Relaxed surfaces of ScAuSi (F-43m)

Miller indices refer to the conventional cell with roughly a = 6.2 Å. A slab's termination, or an adsorbate's site, needn't be the most stable one. Unless it was free, the lattice is the bulk crystal's, which may come from another functional.

A (100) slab (10 Au, 10 Sc and 10 Si atoms), relaxed in r2SCAN:
30
Lattice="6.1569 0 0 0 6.1569 0 0 0 30.2922" pbc="T T F"
Au 1.539 4.618 8.083
Si 3.114 0.036 9.033
Sc 5.846 0.31 8.962
Sc 3.389 2.768 8.962
Si 6.121 3.043 9.033
Au 1.539 1.539 10.544
Au 4.618 4.618 10.544
Sc 3.081 0.003 12.073
Si 6.148 0.009 12.057
Si 3.087 3.07 12.057
Sc 6.154 3.075 12.073
Au 4.618 1.539 13.614
Au 1.539 4.618 13.599
Sc 0.007 0 15.146
Si 3.08 0 15.146
Sc 3.072 3.078 15.146
Si 6.155 3.078 15.146
Au 1.539 1.539 16.693
Au 4.618 4.618 16.678
Si 3.087 3.087 18.235
Sc 6.154 3.082 18.219
Si 6.148 6.148 18.235
Sc 3.081 6.154 18.219
Au 4.618 1.539 19.748
Au 1.539 4.618 19.748
Si 6.121 3.114 21.26
Sc 3.389 3.389 21.33
Sc 5.846 5.846 21.33
Si 3.114 6.121 21.26
Au 1.539 1.539 22.209

A (100) slab (5 Au, 5 Sc and 5 Si atoms), relaxed in r2SCAN with the first 6 atoms held:
15
Lattice="4.3536 0 0 0 4.3536 0 0 0 28.753" pbc="T T F"
Sc 0 0 12.068
Si 2.177 2.177 12.068
Au 0 2.177 13.607
Si 0 0 15.146
Sc 2.177 2.177 15.146
Au 2.177 0 16.685
Au 0 2.177 7.619
Si 0 0 8.858
Sc 2.177 2.177 9.073
Au 2.177 0 10.552
Sc 0 0 18.226
Si 2.177 2.177 18.233
Au 0 2.177 19.741
Si 0 0 21.266
Sc 2.177 2.177 21.371

A (111) slab (4 Au, 4 Sc and 4 Si atoms), relaxed in r2SCAN with the first 6 atoms held:
12
Lattice="4.3536 0 0 -2.1768 3.7703 0 0 0 27.3414" pbc="T T F"
Si 2.177 1.257 11.005
Au 0 0 11.893
Sc 0 2.514 12.782
Si 0 0 14.559
Au 0 2.514 15.448
Sc 2.177 1.257 16.337
Si 0 2.514 7.828
Au 2.177 1.257 8.259
Sc 0 0 9.191
Si 0 2.514 18.122
Au 2.177 1.257 19.035
Sc 0 0 19.81

A (311) slab (8 Au, 8 Sc and 8 Si atoms), relaxed in r2SCAN with the first 9 atoms held:
24
Lattice="4.3536 0 0 -2.1768 7.2196 0 0 0 29.2869" pbc="T T F"
Sc 2.177 0.656 12.555
Au 0 5.251 13.019
Si 0 2.625 13.483
Sc 2.177 4.594 14.411
Au 2.177 1.969 14.875
Si 0 6.563 15.34
Sc 0 1.313 16.268
Au 2.177 5.907 16.732
Si 2.177 3.282 17.196
Au 2.176 0.476 7.86
Si 0 5.185 7.989
Au 2.177 3.949 8.454
Sc 2.176 6.61 9.158
Si 2.177 1.925 9.83
Sc 0 4.089 10.483
Au 0 1.393 11.15
Si 2.177 5.939 11.765
Sc 0 5.269 18.12
Au 0 2.617 18.557
Si 0 0.085 19.111
Sc 2.177 2.187 20.155
Au 0 6.705 20.4
Si 0 3.968 20.808
Sc 2.177 5.473 21.415

A (331) slab (10 Au, 10 Sc and 10 Si atoms), relaxed in r2SCAN with the first 12 atoms held:
30
Lattice="4.3536 0 0 2.1768 9.4884 0 0 0 28.3186" pbc="T T F"
Si 4.354 3.995 11.687
Au 2.177 2.497 12.041
Sc 4.354 0.999 12.394
Si 2.177 7.491 13.1
Au 4.354 5.993 13.453
Sc 2.177 4.494 13.806
Si 2.177 1.498 14.512
Au 0 0 14.866
Sc 4.354 7.99 15.219
Si 4.354 4.994 15.925
Au 2.177 3.496 16.278
Sc 4.354 1.998 16.631
Si 4.354 2.869 7.954
Au 2.177 1.719 8.209
Sc 2.177 9.462 8.217
Au 4.354 5.397 8.372
Si 2.177 6.717 8.681
Sc 2.177 4.073 9.666
Si 2.177 0.409 10.342
Au 2.177 8.433 10.702
Sc 4.353 6.757 10.832
Si 2.177 8.483 17.396
Au 4.354 6.974 17.666
Sc 2.177 5.389 18.174
Si 2.177 2.491 18.709
Au 4.354 1.008 19.172
Sc 4.354 8.988 19.527
Sc 4.354 3.548 20.178
Si 4.354 6.302 20.243
Au 2.177 5.567 20.885
